Relaxed surfaces of GaIn3P4 (I-42m)

Miller indices refer to the conventional cell with roughly a = 5.8 Å, c = 11.5 Å. A slab's termination, or an adsorbate's site, needn't be the most stable one. Unless it was free, the lattice is the bulk crystal's, which may come from another functional.

A (102) slab (5 Ga, 15 In and 20 P atoms), relaxed in r2SCAN+rVV10:
40
Lattice="5.7736 0 0 0 16.3153 0 0 0 22.6983" pbc="T T F"
P 1.389 4.107 6.95
P 1.425 8.311 7.053
P 1.495 12.105 7.058
P 1.224 16.289 7.156
In 2.595 2.019 7.665
In 2.6 6.182 7.653
In 2.605 14.263 7.683
Ga 2.586 10.189 7.753
In 0.149 4.085 9.203
P 4.367 10.207 9.246
In 0.123 12.238 9.221
P 4.539 1.941 9.282
In 0.124 8.164 9.267
P 4.521 14.375 9.302
Ga 0.128 16.308 9.256
P 4.39 6.111 9.415
P 1.44 0.013 11.261
In 2.996 2.04 11.313
P 1.609 4.179 11.322
Ga 3.002 6.115 11.349
In 2.983 14.272 11.349
P 1.609 8.05 11.377
In 2.996 10.189 11.386
P 1.44 12.216 11.438
P 4.39 6.118 13.283
In 0.124 4.065 13.431
P 4.539 10.288 13.416
Ga 0.128 12.236 13.442
P 4.521 14.169 13.396
P 4.367 2.022 13.452
In 0.149 8.144 13.495
In 0.123 16.307 13.477
Ga 2.586 2.04 14.945
In 2.6 6.047 15.045
In 2.595 10.21 15.034
In 2.605 14.281 15.016
P 1.224 12.256 15.542
P 1.495 0.124 15.64
P 1.425 3.918 15.645
P 1.389 8.122 15.748

A (110) slab (3 Ga, 9 In and 12 P atoms), relaxed in r2SCAN+rVV10 with the first 8 atoms held:
24
Lattice="7.0626 0 0 -2.3427 6.6627 0 0 0 24.6578" pbc="T T F"
P 3.484 2.535 11.253
In 3.531 0 11.364
In -1.171 3.331 11.364
P -1.219 5.866 11.475
Ga 0 0 13.405
P -0.009 2.371 13.405
In 2.36 3.331 13.405
P 2.48 5.884 13.405
P -1.344 5.955 6.988
P 3.329 2.645 7.189
In 3.208 0.199 7.688
In 5.596 3.571 7.688
P 0.14 2.535 9.317
Ga 2.393 3.308 9.26
P 2.374 5.69 9.317
In -2.318 6.645 9.267
P -1.184 5.842 15.303
P 3.511 2.516 15.548
In -1.133 3.314 15.527
In 1.218 6.632 15.527
Ga 2.049 3.552 17.033
In 6.761 0.214 17.084
P 0.021 2.643 17.722
P 2.234 5.766 17.722

A (211) slab (5 Ga, 15 In and 20 P atoms), relaxed in r2SCAN+rVV10 with the first 15 atoms held:
40
Lattice="7.0626 0 0 -0.0172 10.7958 0 0 0 26.7123" pbc="T T F"
P 2.463 2.261 11.244
In 3.514 8.48 11.579
P 1.107 9.175 11.984
In 2.343 4.624 12.209
P 7.037 5.513 12.572
In 1.171 0.768 12.839
P 5.827 1.548 13.037
Ga 7.045 7.708 13.469
P 4.806 8.429 13.763
In 5.874 3.852 14.099
P 3.467 4.547 14.503
In 4.685 10.792 14.729
P 2.334 0.885 15.092
In 3.514 6.936 15.359
P 1.107 7.715 15.557
P 2.127 4.039 7.319
In 4.197 2.706 7.718
P 0.957 10.745 7.792
In 3.435 0.027 8.038
P 7.031 6.901 8.48
Ga 1.959 5.803 8.771
In 1.121 2.242 8.936
P 5.868 3.041 9.588
In 0.113 9.187 9.595
P 4.76 10.089 10.072
In 5.918 5.494 10.245
P 3.474 6.177 10.531
Ga 4.702 1.501 10.973
Ga 2.366 3.069 16.045
P 0.112 3.828 16.38
In 1.197 9.979 16.698
P 5.762 10.714 17.119
In 0.219 6.23 17.342
In 5.463 2.404 17.557
P 4.881 6.964 17.566
Ga 4.289 9.128 18.045
P 3.174 3.012 18.32
In 3.19 5.503 18.665
P 2.198 9.231 18.997
P 1.467 7.164 19.443

A (321) slab (7 Ga, 21 In and 28 P atoms), relaxed in r2SCAN+rVV10 with the first 22 atoms held:
56
Lattice="7.0626 0 0 2.3256 17.1498 0 0 0 25.9204" pbc="T T F"
P 3.467 6.785 10.82
In 2.326 16.178 11.135
P 7.02 17.111 11.364
In 3.514 9.221 11.532
P 8.17 9.968 11.83
Ga 4.703 2.264 11.928
P 2.463 3.02 12.114
In 8.217 12.456 12.325
P 5.81 13.256 12.406
In 2.343 5.499 12.721
P 7.037 6.432 12.95
In 5.857 15.692 13.118
P 3.45 16.439 13.416
Ga 7.045 8.735 13.514
P 4.806 9.491 13.7
In 1.171 1.778 13.911
P 5.827 2.578 13.992
In 4.685 11.971 14.307
P 2.317 12.903 14.536
In 5.874 5.013 14.704
P 3.467 5.76 15.002
Ga 2.326 15.206 15.1
P 4.589 0.759 7.151
P 2.186 4.184 7.94
Ga 8.756 16.787 7.899
In 4.357 2.959 8.32
P 5.653 14.05 8.446
In 8.124 14.265 8.569
P 7.038 7.172 8.68
Ga 1.998 6.149 9.14
In 5.773 16.534 9.067
P 1.11 0.367 9.258
P 4.511 10.577 9.588
In 1.198 2.82 9.872
In 6.672 9.369 9.854
P 5.85 3.516 10.285
Ga 4.806 12.828 10.27
P 2.521 13.654 10.551
In 5.889 6.019 10.659
P 7.138 15.976 15.32
In 3.561 8.207 15.613
P 8.154 9.072 15.648
In 7.796 11.573 15.93
In 4.709 1.309 15.951
P 2.371 2.306 16.189
In 5.484 14.629 16.641
Ga 2.508 4.636 16.771
P 5.554 12.126 16.767
P 7.305 5.264 16.866
In 6.606 7.66 17.09
P 3.215 15.428 17.306
In 0.805 0.784 17.44
P 4.309 7.723 18.097
In 5.592 4.006 18.18
P 5.652 1.527 18.35
P 3.709 5.626 18.621

A (312) slab (6 Ga, 18 In and 24 P atoms), relaxed in r2SCAN+rVV10 with the first 16 atoms held:
48
Lattice="7.0626 0 0 -2.3771 15.6281 0 0 0 23.5537" pbc="T T F"
Ga 4.703 0.708 10.651
In 5.874 4.615 10.651
In -0.017 8.522 10.651
In 1.154 12.429 10.651
P 3.467 5.352 10.972
P 2.463 1.371 11.058
P 4.677 9.34 11.153
P -1.253 13.049 11.162
In 2.343 3.548 12.392
In 3.514 7.455 12.392
Ga 4.685 11.362 12.392
In -1.206 15.269 12.392
P 5.827 0.378 12.713
P 2.446 12.026 12.798
P -0.026 4.367 12.893
P 1.107 8.076 12.903
P -1.276 15.353 7.279
In 3.611 0.071 7.376
In 4.421 2.879 7.392
In 5.35 5.671 7.394
P 3.327 7.24 7.407
P 4.662 11.398 7.357
P 2.047 3.761 7.517
Ga -0.447 10.825 8.071
In 3.763 9.32 8.695
In 1.137 1.79 8.793
Ga 2.273 5.667 8.844
In 4.787 13.653 8.836
P 0.031 6.389 9.253
P 1.317 10.262 9.289
P 2.337 14.328 9.357
P 5.832 2.376 9.52
In 6.084 2.455 14.182
Ga 0.032 6.274 14.219
In 1.327 10.278 14.214
In 2.32 14.168 14.207
P -1.085 11.095 14.402
P 3.665 3.095 14.602
P 4.786 7.109 14.69
P -0.128 15.121 14.8
Ga 2.006 1.762 15.445
In 3.139 5.363 15.503
In 4.391 9.493 15.494
In -1.701 13.268 15.535
P 0.788 5.224 16.339
P 0.309 3.019 16.397
P 2.511 10.833 16.499
P 3.062 12.992 16.492

A (101) slab (6 Ga, 18 In and 24 P atoms), relaxed in r2SCAN+rVV10 with the first 22 atoms held:
48
Lattice="5.7736 0 0 0 12.8913 0 0 0 29.8265" pbc="T T F"
In 0 2.567 11.588
In 2.887 9.013 11.588
P 4.251 0.653 12.332
P 1.365 7.099 12.332
In 2.887 5.143 12.879
In 0 11.589 12.879
P 1.522 3.117 13.566
P 4.409 9.563 13.566
Ga 2.887 1.274 14.169
Ga 0 7.72 14.169
P 4.409 5.877 14.772
P 1.522 12.322 14.772
In 0 3.85 15.46
In 2.887 10.296 15.46
P 4.251 1.895 16.006
P 1.365 8.34 16.006
In 2.887 6.427 16.75
In 0 12.873 16.75
P 1.365 4.513 17.494
P 4.251 10.959 17.494
In 2.887 2.558 18.041
In 0 9.003 18.041
In 0.383 0.217 7.027
P 2.102 10.44 7.455
P 1.439 5.759 8.155
In 2.597 8.027 8.198
P 3.863 11.677 8.219
Ga 0.033 10.398 9.082
P 1.342 2.015 9.428
Ga 2.485 4.056 9.357
P 4.578 8.45 9.669
In 2.863 0.091 10.25
In 0.063 6.363 10.242
P 4.249 4.471 10.828
P 1.373 11.004 10.918
P 4.366 6.965 18.641
P 1.52 0.526 18.77
Ga 5.696 5.168 19.298
Ga 2.961 11.604 19.411
P 1.727 9.652 19.886
P 4.254 3.36 20.082
In 5.491 1.122 20.481
In 2.999 7.524 20.697
P 0.891 6.153 21.295
In 5.51 9.904 21.4
P 4.136 12.074 21.437
In 1.783 3.45 21.596
P 5.128 7.487 22.288

A (116) slab (6 Ga, 18 In and 24 P atoms), relaxed in r2SCAN+rVV10 with the first 16 atoms held:
48
Lattice="8.1651 0 0 0 13.5358 0 0 0 23.5227" pbc="T T F"
Ga 0 4.907 10.646
In 4.083 4.907 10.646
In 2.041 11.675 10.646
In 6.124 11.675 10.646
P 4.083 7.442 10.976
P 2.153 0.627 11.138
P 6.012 0.627 11.138
P 0 7.24 11.071
In 0 1.213 12.385
Ga 4.083 1.213 12.385
In 2.041 7.981 12.385
In 6.124 7.981 12.385
P 0 3.748 12.715
P 4.083 3.546 12.81
P 1.93 10.469 12.876
P 6.235 10.469 12.876
P 4.104 1.408 7.316
P 0.005 1.25 7.404
P 2.187 8.262 7.434
In 1.378 5.927 7.518
P 5.975 8.245 7.453
In 6.721 5.897 7.595
In 3.389 12.58 7.606
Ga 0.731 12.668 7.688
In 6.116 1.707 8.786
In 2.064 1.871 8.783
Ga 4.074 8.517 8.807
In 0.007 8.635 8.774
P 8.141 11.132 9.274
P 6.208 4.234 9.435
P 1.957 4.33 9.42
P 4.105 10.873 9.36
In 1.995 4.074 14.184
In 6.169 4.252 14.198
Ga 0.074 10.894 14.179
In 4.039 11.005 14.188
P 8.14 13.239 14.535
P 4.074 0.082 14.555
P 2.057 6.587 14.591
P 5.918 6.855 14.767
Ga 3.831 7.799 15.41
In 1.902 0.942 15.509
In 6.23 0.995 15.48
In 0.017 7.779 15.499
P 3.147 9.804 16.35
P 0.894 9.969 16.319
P 7.044 3.149 16.435
P 1.109 3.111 16.457
